Relaxed structures from a DFT study of these cases:
- Ni in place of one Si atom in the top plane of the Si-terminated CoSi2(111) surface
- Ni in place of one Si atom 1.5 Å below the Si-terminated CoSi2(111) surface
- Ni in place of one Si atom 4.5 Å below the Si-terminated CoSi2(111) surface
- Ni in place of one Si atom 6.1 Å below the Si-terminated CoSi2(111) surface

They can include metastable forms, forms that only their symmetry keeps from distorting, and reference structures, such as a clean host or a free molecule. Many lattices were held, and may come from another functional. Learned potentials proposed many of the starting structures, and made any amorphous part.

A slab (16 Co, 1 Ni and 31 Si atoms), relaxed in rev-vdW-DF2 with the first 12 atoms held:
48
Lattice="7.5604 0 0 -3.7802 6.5475 0 0 0 24.3" pbc="T T F"
Si 0 2.183 5.5
Si 3.78 2.183 5.5
Si -1.89 5.456 5.5
Si 1.89 5.456 5.5
Co 1.89 1.091 6.272
Co 5.67 1.091 6.272
Co 0 4.365 6.272
Co 3.78 4.365 6.272
Si 0 0 7.043
Si 3.78 0 7.043
Si -1.89 3.274 7.043
Si 1.89 3.274 7.043
Si 3.78 4.365 8.546
Si 1.889 1.092 8.559
Si 5.671 1.092 8.559
Si 0 4.364 8.559
Co 3.78 0 9.353
Co 1.907 3.283 9.383
Co 5.653 3.284 9.382
Co 3.78 6.528 9.382
Si 0 2.183 10.098
Si 3.78 2.176 10.155
Si -1.885 5.459 10.155
Si 1.885 5.459 10.155
Si 3.78 0 11.595
Si 1.913 3.287 11.676
Si 5.647 3.287 11.676
Si 3.78 6.521 11.676
Co 0 2.183 12.386
Co 3.78 2.161 12.534
Co -1.872 5.467 12.534
Co 1.871 5.467 12.534
Si 1.809 1.138 13.135
Si 5.751 1.138 13.135
Si 0 4.272 13.135
Si 3.78 4.365 13.346
Ni 3.78 0 14.068
Si 0 2.183 14.727
Si 3.78 2.284 14.876
Si -1.979 5.405 14.876
Si 1.978 5.405 14.876
Co 1.902 1.084 15.407
Co 5.658 1.084 15.407
Co 0 4.379 15.407
Co 3.78 4.365 15.803
Si 0 0.085 16.21
Si -1.817 3.231 16.21
Si 1.816 3.231 16.21

A slab (16 Co, 1 Ni and 31 Si atoms), relaxed in rev-vdW-DF2 with the first 12 atoms held:
48
Lattice="7.5604 0 0 -3.7802 6.5475 0 0 0 24.3" pbc="T T F"
Si 0 2.183 5.5
Si 3.78 2.183 5.5
Si -1.89 5.456 5.5
Si 1.89 5.456 5.5
Co 1.89 1.091 6.272
Co 5.67 1.091 6.272
Co 0 4.365 6.272
Co 3.78 4.365 6.272
Si 0 0 7.043
Si 3.78 0 7.043
Si -1.89 3.274 7.043
Si 1.89 3.274 7.043
Si 1.89 1.089 8.56
Si 5.67 1.091 8.559
Si -0.002 4.366 8.56
Si 3.782 4.366 8.56
Co -1.89 3.281 9.368
Co 1.89 3.274 9.373
Co -3.774 6.544 9.368
Co -0.006 6.544 9.368
Si -0.005 2.18 10.107
Si 3.785 2.18 10.107
Si 1.89 5.462 10.107
Si -1.89 5.456 10.161
Si -1.89 3.278 11.669
Si 1.89 3.274 11.693
Si -3.777 6.546 11.669
Si -0.003 6.546 11.669
Co 0.002 2.184 12.427
Co 3.777 2.184 12.427
Co 1.89 5.454 12.427
Co -1.89 5.456 12.469
Si 1.89 1.078 13.22
Si 5.67 1.091 13.156
Si -0.012 4.372 13.22
Si 3.791 4.372 13.221
Si 0.012 2.19 14.731
Si 3.767 2.19 14.731
Si 1.89 5.442 14.731
Ni -1.89 5.457 14.829
Co 5.67 1.091 15.44
Co 1.89 1.119 15.507
Co 0.024 4.351 15.507
Co 3.756 4.351 15.507
Si 3.785 0.003 16.112
Si 7.555 0.003 16.112
Si 5.67 3.268 16.112
Si 1.89 3.274 16.174

A slab (16 Co, 1 Ni and 31 Si atoms), relaxed in rev-vdW-DF2 with the first 12 atoms held:
48
Lattice="7.5604 0 0 -3.7802 6.5475 0 0 0 24.3" pbc="T T F"
Si 0 2.183 5.5
Si 3.78 2.183 5.5
Si -1.89 5.456 5.5
Si 1.89 5.456 5.5
Co 1.89 1.091 6.272
Co 5.67 1.091 6.272
Co 0 4.365 6.272
Co 3.78 4.365 6.272
Si 0 0 7.043
Si 3.78 0 7.043
Si -1.89 3.274 7.043
Si 1.89 3.274 7.043
Si 1.89 1.082 8.551
Si 5.671 1.091 8.569
Si -0.008 4.37 8.551
Si 3.789 4.37 8.551
Co 1.89 3.274 9.342
Co -1.89 3.302 9.386
Co -3.755 6.533 9.385
Co -0.025 6.533 9.386
Si -0.001 2.181 10.088
Si 3.781 2.182 10.088
Si 1.891 5.457 10.088
Si -1.89 5.456 10.245
Si -1.89 3.3 11.694
Si 1.89 3.275 11.657
Si -3.758 6.535 11.694
Si -0.022 6.535 11.694
Co 0.005 2.186 12.38
Co 3.775 2.186 12.38
Co 1.89 5.451 12.38
Co -1.89 5.457 12.646
Si 5.67 1.092 13.115
Si 1.89 1.129 13.197
Si 0.032 4.347 13.197
Si 3.748 4.347 13.197
Si 0.01 2.189 14.687
Si 3.77 2.189 14.687
Si 1.89 5.446 14.688
Co 5.67 1.092 15.405
Co 1.89 1.107 15.471
Co 0.013 4.358 15.471
Co 3.767 4.358 15.471
Si 1.89 3.274 16.057
Si 3.82 0.023 16.154
Si 7.52 0.023 16.154
Si 5.67 3.228 16.154
Ni -1.89 5.457 16.521

A slab (16 Co, 1 Ni and 31 Si atoms), relaxed in rev-vdW-DF2 with the first 12 atoms held:
48
Lattice="7.5604 0 0 -3.7802 6.5475 0 0 0 24.3" pbc="T T F"
Si 0 2.183 5.5
Si 3.78 2.183 5.5
Si -1.89 5.456 5.5
Si 1.89 5.456 5.5
Co 1.89 1.091 6.272
Co 5.67 1.091 6.272
Co 0 4.365 6.272
Co 3.78 4.365 6.272
Si 0 0 7.043
Si 3.78 0 7.043
Si -1.89 3.274 7.043
Si 1.89 3.274 7.043
Si 1.889 1.091 8.553
Si 5.671 1.091 8.553
Si 0 4.365 8.57
Si 3.78 4.366 8.553
Co 0 0 9.357
Co 3.78 0.008 9.373
Co 1.897 3.27 9.373
Co 5.664 3.27 9.373
Si 0 2.17 10.116
Si 3.78 2.183 10.091
Si -1.901 5.463 10.116
Si 1.901 5.463 10.116
Ni 0 0 11.679
Si -1.879 3.28 11.681
Si 1.88 3.28 11.68
Si 0 6.535 11.68
Co 0 2.189 12.433
Co 3.781 2.183 12.402
Co -1.884 5.453 12.433
Co 1.885 5.453 12.433
Si 1.882 1.087 13.209
Si 5.679 1.087 13.209
Si 0 4.365 13.195
Si 3.781 4.375 13.209
Si 3.781 2.183 14.73
Si 0 2.184 14.755
Si -1.889 5.456 14.755
Si 1.889 5.456 14.754
Co 1.893 1.093 15.511
Co 5.668 1.093 15.511
Co 0 4.365 15.491
Co 3.781 4.362 15.511
Si 0 0 16.221
Si 3.781 0.001 16.187
Si -1.89 3.274 16.187
Si 1.891 3.274 16.187

A slab (16 Co, 1 Ni and 31 Si atoms), relaxed in rev-vdW-DF2 with the first 12 atoms held:
48
Lattice="7.5604 0 0 -3.7802 6.5475 0 0 0 24.3" pbc="T T F"
Si 0 2.183 5.5
Si 3.78 2.183 5.5
Si -1.89 5.456 5.5
Si 1.89 5.456 5.5
Co 1.89 1.091 6.272
Co 5.67 1.091 6.272
Co 0 4.365 6.272
Co 3.78 4.365 6.272
Si 0 0 7.043
Si 3.78 0 7.043
Si -1.89 3.274 7.043
Si 1.89 3.274 7.043
Si 5.668 1.092 8.478
Si 1.869 1.079 8.561
Si -0.026 4.38 8.572
Si 3.78 4.389 8.561
Co 1.873 3.284 9.315
Co 3.812 0.034 9.403
Co 5.657 3.229 9.403
Co 7.527 0.019 9.471
Si 0.072 2.216 10.092
Si 3.673 2.244 10.055
Si 1.896 5.377 10.092
Si -1.898 5.461 10.082
Ni 5.612 1.125 10.903
Si 3.562 0.011 11.711
Si 1.813 3.318 11.668
Si 5.551 3.456 11.712
Co -0.134 2.225 12.38
Co 3.76 2.194 12.383
Co -2.157 5.61 12.381
Co 1.786 5.551 12.381
Si -0.133 4.441 13.14
Si 1.779 1.194 13.238
Si 3.635 4.409 13.238
Si 5.621 1.12 13.349
Si -0.119 2.239 14.742
Si 3.686 2.237 14.733
Si -2.048 5.548 14.717
Si 1.782 5.531 14.742
Co -0.136 4.444 15.4
Co 1.784 1.18 15.531
Co 3.65 4.413 15.531
Co 5.562 1.154 15.613
Si 3.647 0.038 16.196
Si 1.735 3.363 16.192
Si 5.571 3.371 16.195
Si 7.471 0.052 16.265

A slab (16 Co, 1 Ni and 31 Si atoms), relaxed in rev-vdW-DF2 with the first 12 atoms held:
48
Lattice="7.5604 0 0 -3.7802 6.5475 0 0 0 24.3" pbc="T T F"
Si 0 2.183 5.5
Si 3.78 2.183 5.5
Si -1.89 5.456 5.5
Si 1.89 5.456 5.5
Co 1.89 1.091 6.272
Co 5.67 1.091 6.272
Co 0 4.365 6.272
Co 3.78 4.365 6.272
Si 0 0 7.043
Si 3.78 0 7.043
Si -1.89 3.274 7.043
Si 1.89 3.274 7.043
Si 1.89 1.091 8.575
Si 5.67 1.082 8.568
Si 0.008 4.37 8.568
Si 3.772 4.37 8.568
Co 0.007 0.004 9.355
Co 3.773 0.004 9.354
Co -1.89 3.274 9.384
Co 1.89 3.266 9.355
Si 0.01 2.177 10.106
Si 3.77 2.177 10.106
Si -1.89 5.468 10.106
Ni 1.89 5.456 10.103
Si -1.89 3.274 11.698
Si 1.89 3.283 11.672
Si 0.008 6.543 11.672
Si 3.773 6.543 11.672
Co -0.01 2.188 12.415
Co 3.791 2.188 12.415
Co -1.89 5.445 12.415
Co 1.891 5.456 12.423
Si 1.891 1.091 13.188
Si 5.671 1.089 13.227
Si 0.002 4.366 13.227
Si 3.779 4.366 13.227
Si -0.005 2.185 14.746
Si 3.786 2.185 14.746
Si -1.89 5.45 14.746
Si 1.891 5.456 14.731
Co 1.891 1.091 15.477
Co 5.671 1.088 15.519
Co 0.003 4.366 15.519
Co 3.778 4.366 15.519
Si 0.008 0.004 16.19
Si 3.773 0.004 16.19
Si -1.889 3.273 16.207
Si 1.891 3.265 16.19

A slab (16 Co, 1 Ni and 31 Si atoms), relaxed in rev-vdW-DF2 with the first 12 atoms held:
48
Lattice="7.5604 0 0 -3.7802 6.5475 0 0 0 24.3" pbc="T T F"
Si 0 2.183 5.5
Si 3.78 2.183 5.5
Si -1.89 5.456 5.5
Si 1.89 5.456 5.5
Co 1.89 1.091 6.272
Co 5.67 1.091 6.272
Co 0 4.365 6.272
Co 3.78 4.365 6.272
Si 0 0 7.043
Si 3.78 0 7.043
Si -1.89 3.274 7.043
Si 1.89 3.274 7.043
Si 5.67 1.013 8.479
Si -0.027 4.369 8.548
Si 3.808 4.369 8.548
Si 1.89 1.097 8.587
Co 5.67 3.173 9.419
Co 1.89 3.399 9.379
Co 0.013 6.546 9.402
Co 3.767 6.546 9.402
Si 0.096 2.227 10.072
Si 3.684 2.227 10.072
Si -1.89 5.408 10.121
Ni 5.67 1.014 10.88
Si 1.89 3.137 11.692
Si 5.67 3.259 11.738
Si -0.071 6.365 11.694
Si 3.851 6.365 11.694
Co 1.89 5.358 12.29
Co -0.054 2.026 12.384
Co 3.834 2.026 12.384
Co -1.89 5.338 12.483
Si 1.89 0.988 13.196
Si 0.022 4.236 13.196
Si 3.758 4.236 13.196
Si 5.67 0.954 13.329
Si -0.011 2.039 14.745
Si 3.792 2.039 14.745
Si 1.891 5.317 14.693
Si -1.89 5.321 14.773
Co 1.89 0.967 15.482
Co 0.015 4.223 15.474
Co 3.765 4.223 15.474
Co 5.671 0.932 15.574
Si 1.89 3.137 16.186
Si 5.671 3.146 16.19
Si -0.02 6.401 16.198
Si 3.801 6.401 16.198
